Relaxed surfaces of Ba4Pt9Au3 (R-3m)

Miller indices refer to the conventional cell with roughly a = 9.3 Å, c = 16.2 Å. A slab's termination, or an adsorbate's site, needn't be the most stable one. Unless it was free, the lattice is the bulk crystal's, which may come from another functional.

A (0001) slab (6 Au, 8 Ba and 18 Pt atoms), relaxed in r2SCAN with the first 4 atoms held:
32
Lattice="9.2861 0 0 -4.643 8.042 0 0 0 26.6268" pbc="T T F"
Ba 2.322 1.34 13.313
Ba 6.965 1.34 13.313
Ba 0 5.361 13.313
Ba 4.643 5.361 13.313
Ba 2.387 3.828 8.327
Ba 6.9 3.828 8.327
Pt 0 5.378 10.319
Pt 4.643 5.369 10.337
Pt 2.341 1.367 10.394
Pt 6.945 1.367 10.394
Au -2.319 6.732 10.522
Au 2.319 6.732 10.522
Pt 0 0.013 10.573
Pt 4.643 0.043 10.554
Au 0 2.685 10.738
Pt 4.643 2.692 10.697
Pt -2.339 4.054 11.063
Pt 2.339 4.054 11.063
Pt 4.643 2.675 15.643
Pt 4.643 8.032 15.616
Pt 0 2.657 15.999
Au -2.309 4.021 16.029
Au 2.309 4.021 16.029
Pt -2.336 6.702 16.002
Pt 2.336 6.702 16.002
Au 0 8.019 16.028
Pt 0 5.353 16.238
Pt 2.295 1.317 16.268
Pt 6.991 1.317 16.268
Pt 4.643 5.385 16.268
Ba 0 0.026 18.35
Ba 4.643 2.678 18.356

A (0001) slab (6 Au, 8 Ba and 18 Pt atoms), relaxed in r2SCAN with the first 16 atoms held:
32
Lattice="9.2861 0 0 -4.643 8.042 0 0 0 24.1594" pbc="T T F"
Ba 0 0 10.846
Ba 4.643 0 10.846
Ba -2.322 4.021 10.846
Ba 2.322 4.021 10.846
Pt 2.342 1.352 13.313
Pt 6.944 1.352 13.313
Pt 4.643 5.337 13.313
Pt 0 5.361 13.314
Au 0 2.681 13.553
Pt 4.643 2.681 13.553
Au -2.322 6.702 13.553
Au 2.322 6.702 13.553
Pt 0 0 13.792
Pt 4.643 0.024 13.792
Pt 2.342 4.009 13.792
Pt 6.944 4.009 13.792
Pt 0 0 8.016
Pt -2.293 4.038 8.013
Pt 2.293 4.038 8.013
Pt 0 8.009 8.013
Au 2.324 1.342 8.192
Au 6.962 1.342 8.192
Au 4.643 5.359 8.192
Pt 0 2.703 8.278
Pt 4.643 2.681 8.27
Pt -2.302 6.691 8.278
Pt 2.302 6.691 8.278
Pt 0 5.361 8.399
Ba 2.355 1.36 16.063
Ba 6.931 1.36 16.063
Ba 4.643 5.322 16.063
Ba 0 5.361 16.06

A (10-14) slab (9 Au, 12 Ba and 27 Pt atoms), relaxed in r2SCAN:
48
Lattice="9.2861 0 0 0 12.0117 0 0 0 26.6731" pbc="T T F"
Ba 0.102 5.544 7.577
Au 6.876 9.712 8.357
Pt 4.553 8.502 8.904
Pt 9.189 8.526 9.01
Pt 6.894 7.097 9.098
Pt 2.216 7.324 9.154
Ba 4.52 11.542 9.748
Ba 9.179 11.61 9.715
Au 4.529 6.007 9.835
Pt 9.18 6.155 10.281
Pt 6.873 4.808 10.419
Pt 2.203 4.864 10.409
Pt 4.54 3.503 10.714
Pt 9.187 3.519 10.7
Au 2.221 2.317 11.297
Au 6.86 2.325 11.366
Ba 6.774 8.412 11.686
Ba 2.27 8.327 11.811
Pt 4.532 1.217 12.135
Pt 9.189 1.219 12.105
Pt 2.237 11.804 12.366
Pt 6.841 11.834 12.39
Ba 4.564 4.833 13.337
Ba 9.12 4.833 13.337
Pt 4.547 10.839 13.337
Au 9.177 10.839 13.337
Pt 6.841 9.843 14.283
Pt 2.237 9.873 14.307
Pt 4.532 8.448 14.538
Pt 9.189 8.447 14.568
Ba 2.27 1.339 14.862
Ba 6.774 1.254 14.987
Au 6.86 7.34 15.307
Au 2.221 7.348 15.376
Pt 9.187 6.146 15.973
Pt 4.54 6.163 15.959
Pt 2.203 4.801 16.264
Pt 6.873 4.857 16.254
Pt 9.18 3.51 16.392
Au 4.529 3.658 16.838
Ba 4.52 10.135 16.925
Ba 9.179 10.067 16.958
Pt 2.216 2.341 17.519
Pt 6.894 2.569 17.575
Pt 9.189 1.14 17.663
Pt 4.553 1.164 17.769
Au 6.876 11.965 18.316
Ba 0.102 4.121 19.096
